Relaxed crystal structures

Sc2Mg6N (P-3m1), relaxed in r2SCAN:
{"group": "P-3m1", "cell": {"a": 3.23, "c": 20.382}, "sites": [["N", "1a", 0, 0, 0], ["Sc", "2d", "1/3", "2/3", 0.0592], ["Mg", "2d", "1/3", "2/3", 0.8108], ["Mg", "2d", "1/3", "2/3", 0.3143], ["Mg", "2d", "1/3", "2/3", 0.5619]]}

ScMg7N2 (P-3m1), relaxed in r2SCAN:
{"group": "P-3m1", "cell": {"a": 3.193, "c": 20.534}, "sites": [["Sc", "1a", 0, 0, 0], ["N", "2d", "1/3", "2/3", 0.0631], ["Mg", "2d", "1/3", "2/3", 0.8869], ["Mg", "2c", 0, 0, 0.2501], ["Mg", "2d", "1/3", "2/3", 0.6251], ["Mg", "1b", 0, 0, 0.5]]}

Sc2Mg14N3 (P-3m1), relaxed in r2SCAN:
{"group": "P-3m1", "cell": {"a": 3.186, "c": 41.215}, "sites": [["N", "1a", 0, 0, 0], ["Sc", "2d", "1/3", "2/3", 0.0315], ["N", "2d", "1/3", "2/3", 0.937], ["Mg", "2c", 0, 0, 0.0879], ["Mg", "2d", "1/3", "2/3", 0.1566], ["Mg", "2d", "1/3", "2/3", 0.7807], ["Mg", "2d", "1/3", "2/3", 0.2815], ["Mg", "2d", "1/3", "2/3", 0.6561], ["Mg", "2d", "1/3", "2/3", 0.4062], ["Mg", "2d", "1/3", "2/3", 0.5313]]}

Sc2InAl5 (P4/mmm), relaxed in r2SCAN:
{"group": "P4/mmm", "cell": {"a": 4.162, "c": 8.277}, "sites": [["Sc", "1a", 0, 0, 0], ["Sc", "1b", 0, 0, 0.5], ["In", "1c", 0.5, 0.5, 0], ["Al", "1d", 0.5, 0.5, 0.5], ["Al", "4i", 0, 0.5, 0.2578]]}

Sc2Mg7N (P-3m1), relaxed in r2SCAN:
{"group": "P-3m1", "cell": {"a": 3.228, "c": 23.001}, "sites": [["N", "1a", 0, 0, 0], ["Sc", "2d", "1/3", "2/3", 0.0525], ["Mg", "2d", "1/3", "2/3", 0.8324], ["Mg", "2d", "1/3", "2/3", 0.2785], ["Mg", "2d", "1/3", "2/3", 0.6108], ["Mg", "1b", 0, 0, 0.5]]}

Sc3Mg10N2 (R-3m), relaxed in r2SCAN:
{"group": "R-3m", "cell": {"a": 3.21, "c": 99.862}, "sites": [["Sc", "3a", 0, 0, 0], ["N", "6c", 0, 0, 0.3468], ["Sc", "6c", 0, 0, 0.6915], ["Mg", "6c", 0, 0, 0.0517], ["Mg", "6c", 0, 0, 0.744], ["Mg", "6c", 0, 0, 0.1029], ["Mg", "6c", 0, 0, 0.795], ["Mg", "6c", 0, 0, 0.1539]]}

Sc2Mg4N (P-3m1), relaxed in r2SCAN:
{"group": "P-3m1", "cell": {"a": 3.231, "c": 15.378}, "sites": [["N", "1a", 0, 0, 0], ["Sc", "2d", "1/3", "2/3", 0.0785], ["Mg", "2d", "1/3", "2/3", 0.7488], ["Mg", "2d", "1/3", "2/3", 0.4176]]}

Sc2Mg6N (P-3m1), relaxed in r2SCAN:
{"group": "P-3m1", "cell": {"a": 3.212, "c": 41.182}, "sites": [["Sc", "1a", 0, 0, 0], ["N", "2d", "1/3", "2/3", 0.0325], ["Sc", "2d", "1/3", "2/3", 0.9396], ["Mg", "2c", 0, 0, 0.1253], ["Mg", "2d", "1/3", "2/3", 0.8125], ["Mg", "2c", 0, 0, 0.2493], ["Mg", "2d", "1/3", "2/3", 0.6889], ["Mg", "2c", 0, 0, 0.3731], ["Mg", "2d", "1/3", "2/3", 0.5642], ["Sc", "1b", 0, 0, 0.5]]}

Sc2Mg6N (P-31m), relaxed in r2SCAN:
{"group": "P-31m", "cell": {"a": 5.557, "c": 41.31}, "sites": [["Sc", "1a", 0, 0, 0], ["Sc", "2c", "1/3", "2/3", 0], ["N", "6k", 0.3336, 0, 0.0324], ["Sc", "6k", 0.6665, 0, 0.0602], ["Mg", "2e", 0, 0, 0.125], ["Mg", "4h", "1/3", "2/3", 0.125], ["Mg", "6k", 0.6621, 0, 0.1876], ["Sc", "2e", 0, 0, 0.2505], ["Mg", "4h", "1/3", "2/3", 0.25], ["Mg", "6k", 0.6619, 0, 0.3131], ["Mg", "2e", 0, 0, 0.3751], ["Mg", "4h", "1/3", "2/3", 0.3751], ["Mg", "6k", 0.6635, 0, 0.4371], ["Sc", "1b", 0, 0, 0.5], ["Mg", "2d", "1/3", "2/3", 0.5]]}

ScMg11 (P-62m), no spin, relaxed in r2SCAN:
{"group": "P-62m", "cell": {"a": 5.522, "c": 10.361}, "sites": [["Sc", "1a", 0, 0, 0], ["Mg", "2c", "1/3", "2/3", 0], ["Mg", "6i", 0.6633, 0, 0.251], ["Mg", "1b", 0, 0, 0.5], ["Mg", "2d", "1/3", "2/3", 0.5]]}

Sc2Mg6N (R-3m), relaxed in r2SCAN:
{"group": "R-3m", "cell": {"a": 3.215, "c": 61.596}, "sites": [["N", "3a", 0, 0, 0], ["Sc", "6c", 0, 0, 0.6863], ["Mg", "6c", 0, 0, 0.0632], ["Mg", "6c", 0, 0, 0.7715], ["Mg", "6c", 0, 0, 0.1461]]}
